Relaxed structures from a DFT study of these cases:
- a Si dangling bond (backed by two Si and one O) near the interface of HfO2/SiO2 on Si(001)
- a Si dangling bond (backed by two Si and one O) with added NH2 near the interface of HfO2/SiO2 on Si(001)

They can include metastable forms and reference structures, such as a clean host or a free molecule. Learned potentials proposed many of the starting structures, and made any amorphous part.

A periodic cell (H5Hf33NO130Si122), relaxed in HSE06:
291
Lattice="10.8885 0 0 0 10.8885 0 1.0762 -0.3654 37.9438" pbc="T T T"
O 2.863 2.713 0.157
O 8.327 8.102 0.213
Si 4.038 3.838 0.291
Si 9.468 9.256 0.267
Si 1.602 1.718 0.422
Si 2.01 7.045 0.372
Si 4.109 9.381 0.426
Si 7.206 6.965 0.5
Si 7.513 1.788 0.578
Si 9.18 3.563 0.621
Si 0.249 8.137 1.543
Si 2.832 0.042 1.621
Si 8.488 0.006 1.713
Si 5.677 2.77 1.66
Si 3.032 5.452 1.713
Si 5.638 8.185 1.745
Si 8.31 5.376 1.8
Si 0.107 2.75 1.853
Si 4.276 1.367 2.978
Si 9.79 6.784 2.993
Si 1.534 9.52 2.998
Si 7.04 9.562 3.044
Si 1.567 4.147 3.063
Si 4.347 6.79 3.123
Si 9.789 1.28 3.189
Si 6.93 4.094 3.159
Si 5.635 0.015 4.377
Si 2.932 2.729 4.37
Si 8.355 2.694 4.431
Si 0.22 5.476 4.43
Si 2.918 8.176 4.378
Si 8.409 8.155 4.362
Si 5.647 5.456 4.532
Si 0.261 10.824 4.49
Si 1.611 1.361 5.78
Si 6.987 1.351 5.771
Si 4.253 4.069 5.795
Si 9.741 4.079 5.763
Si 1.573 6.831 5.77
Si 7.063 6.826 5.796
Si 4.291 9.53 5.753
Si 9.738 9.485 5.788
Si 2.957 0.005 7.146
Si 8.365 -0.015 7.102
Si 0.219 2.717 7.121
Si 5.641 2.716 7.124
Si 8.4 5.438 7.148
Si 2.913 5.46 7.125
Si 0.21 8.142 7.148
Si 5.666 8.18 7.128
Si 9.72 1.349 8.461
Si 4.32 1.366 8.51
Si 1.567 4.103 8.481
Si 7.006 4.069 8.476
Si 4.297 6.799 8.479
Si 9.749 6.795 8.524
Si 1.576 9.51 8.478
Si 7.031 9.537 8.494
Si 11.06 -0.043 9.801
Si 8.349 2.695 9.834
Si 2.964 2.773 9.822
Si 5.658 5.433 9.835
Si 2.953 8.17 9.844
Si 5.696 0.013 9.858
Si 11.102 5.431 9.871
Si 8.373 8.167 9.863
Si 1.571 1.35 11.037
Si 4.334 4.097 11.25
Si 9.684 4.071 11.175
Si 1.587 6.81 11.204
Si 6.992 6.803 11.199
Si 4.356 9.523 11.189
Si 9.714 9.527 11.25
Si 7.031 1.348 11.274
Si 2.968 0.075 12.391
Si 11.058 2.614 12.381
Si 5.688 2.723 12.646
Si 2.979 5.501 12.574
Si 8.339 5.453 12.553
Si 5.684 8.163 12.613
Si 11.104 8.159 12.566
Si 8.335 -0.05 12.679
Si 1.536 4 13.624
Si 1.665 9.592 13.732
Si 4.284 1.309 13.916
Si 9.787 1.322 13.908
Si 9.721 6.804 13.917
Si 7.029 4.119 14.018
Si 4.25 6.91 14.031
Si 7.005 9.467 14.13
Si 2.614 2.513 15.035
Si 11.001 5.19 14.985
Si 0.558 0.179 15.139
Si 8.772 2.994 15.172
Si 3.282 8.773 15.202
Si 5.099 10.389 15.208
Si 5.849 5.758 15.296
Si 8.231 7.835 15.448
O 1.569 1.382 15.575
O 9.907 4.101 15.633
O 7.046 6.764 15.762
N 1.27 5.988 15.948
H 2.139 5.515 16.14
O 2.996 3.345 16.386
O 8.216 2.217 16.501
H 5.383 -0.074 16.609
O 11.204 10.266 16.555
O 5.103 5.39 16.702
H 1.06 6.644 16.68
O 2.528 8.719 16.694
O 8.899 8.094 16.939
Si 1.291 9.389 17.523
Si 2.575 3.359 17.95
O 6.479 3.546 17.869
Si 7.87 2.728 17.993
O 10.042 5.927 17.983
O 1.065 3.958 18.13
Si 5.311 4.633 18.106
Si 9.781 7.515 18.179
O 11.239 8.226 18.155
O 2.673 1.869 18.537
O 9.216 3.498 18.5
O 3.826 4.181 18.608
Si 10.498 4.508 18.651
O 1.924 10.255 18.729
O 7.461 1.514 18.953
O 5.931 5.557 19.283
Si 2.056 0.768 19.529
O 9.031 7.774 19.618
O 0.565 1.306 19.9
O 6.663 10.095 19.972
Si 7.53 0.566 20.245
O 10.696 4.775 20.22
O 9.125 0.283 20.439
Si 6.365 5.203 20.805
O 2.929 0.614 20.87
Si 10.383 1.058 21.058
O 7.805 4.555 21.097
Si 9.193 8.008 21.219
Hf 5.986 8.821 21.295
O 5.26 4.184 21.443
O 6.359 6.681 21.491
O 7.068 1.226 21.635
O 10.349 8.969 21.614
O 3.236 5.789 21.674
Hf 9.699 4.487 21.83
O 10.023 2.439 21.901
O 4.141 8.257 21.881
O 7.842 8.576 22.029
O 9.305 6.597 22.066
O 2.836 3.178 22.181
Si 3.871 4.399 22.203
O 1.547 7.734 22.154
O 11.031 0.304 22.338
Si 3.007 7.219 22.375
O 5.407 10.283 22.577
Hf 3.126 1.065 22.784
Hf 0.689 9.263 23.133
O 11.265 4.831 23.154
Hf 7.565 6.658 23.32
O 2.585 9.987 23.285
Hf 6.57 0.874 23.525
O 4.882 1.964 23.576
O 1.572 1.846 23.726
O 6.458 5.036 23.828
O 3.826 4.632 23.855
O 8.842 4.891 23.945
Hf 10.425 1.569 23.955
O 8.395 2.011 24.004
O 3.339 7.241 24.047
O 5.87 7.633 24.042
Hf 4.435 9.221 24.127
Hf 1.83 3.857 24.183
Hf 10.412 6.059 24.731
O 11.45 7.855 24.663
O 10.63 10.637 24.737
O 8.713 7.461 24.781
O 6.211 10.18 24.894
Hf 7.487 3.634 25.018
Hf 5.033 5.945 24.994
O 3.703 0.358 25.068
O 10.993 3.089 25.264
O 6.564 1.702 25.529
O 1.363 5.511 25.459
Hf 4.528 2.213 25.712
O 2.704 3.03 25.895
O 5.574 4.033 25.933
Hf 2.146 7.341 26.012
O 3.7 8.799 26.026
O 6.687 6.292 26.333
O 3.744 6.05 26.51
O 8.601 9.788 26.521
O 9.774 6.019 26.606
Hf 6.818 -0.223 26.755
Hf 8.291 7.601 26.783
Hf 10.519 10.449 26.792
O 1.449 0.794 26.859
O 7.975 3.775 26.913
O 1.273 9.142 26.875
Hf 3.012 10.492 26.915
O 9.921 1.476 27.047
Hf 0.928 2.731 27.165
O 4.684 0.918 27.349
O 6.497 8.846 27.564
Hf 6.501 4.939 27.901
O 9.966 7.953 28.022
O 1.934 6.922 28.068
O 7.252 1.16 28.183
O 10.376 3.934 28.204
O 2.233 3.806 28.322
Hf 8.864 2.518 28.383
O 4.901 3.699 28.471
Hf 3.369 5.489 28.495
O 8.016 6.194 28.549
Hf 9.948 5.878 28.748
O 5.208 6.418 28.848
O 2.766 9.737 28.875
O 10.615 10.347 28.87
Hf 0.824 8.529 28.977
Hf 5.588 1.899 29.206
O 0.916 1.887 29.361
O 7.29 3.485 29.413
Hf 5.762 8.355 29.394
O 5.397 10.505 29.653
O 3.722 1.527 29.901
O 11.058 6.953 30.111
Hf 2.35 2.99 30.205
O 9.261 1.886 30.268
O 2.889 5.123 30.378
O 7.371 8.233 30.381
Hf 3.601 10.386 30.527
Hf 10.886 0.502 30.584
O 9.538 4.659 30.766
O 4.41 8.503 30.9
O 0.899 9.374 30.884
O 5.85 2.505 31.248
Hf 7.923 3.255 31.403
O 1.937 0.861 31.607
O 1.062 3.701 31.668
Si 7.712 8.422 31.945
Si 10.582 4.507 31.978
O 3.51 3.404 32.062
O 7.07 4.934 32.096
Hf 11.16 7.878 32.142
O 9.171 7.861 32.196
O 9.878 0.11 32.278
O 2.4 7.227 32.26
O 7.465 9.966 32.328
Si 4.825 2.607 32.516
Hf 2.517 5.202 32.462
O 7.817 1.721 32.636
O 11.243 5.827 32.617
O 3.205 9.852 32.701
O 6.511 7.602 32.764
Si 8.412 0.261 32.931
O 4.241 1.129 32.877
Si 2.733 0.485 32.996
O 4.734 5.968 32.953
Hf 4.057 7.969 32.965
O 9.783 3.602 33.094
Si 6.381 5.954 33.105
O 5.425 3.309 33.857
O 11.181 8.717 33.938
O 1.915 0.789 34.316
O 2.442 5.222 34.421
O 7.188 5.851 34.517
O 8.268 0.077 34.552
Si 9.991 3.441 34.752
O 3.419 7.635 34.82
O 11.513 2.886 35.102
O 3.486 2.524 35.343
O 8.799 2.508 35.27
O 9.629 4.91 35.306
O 9.262 7.46 35.256
Si 5.11 2.786 35.384
Si 2.449 6.47 35.443
Si 10.754 8.138 35.371
O 6.205 1.57 35.521
Si 1.956 1.949 35.458
Si 8.482 6.061 35.488
Si 7.817 1.246 35.568
O 11.832 6.993 35.733
O 5.435 3.784 36.632
O 10.801 9.214 36.616
O 1.872 1.249 36.915
O 2.873 5.902 36.904
O 7.858 5.999 36.983
O 8.152 0.79 37.07
H 10.73 3.616 37.231
H 5.833 9.588 37.16
O 4.101 7.886 37.898
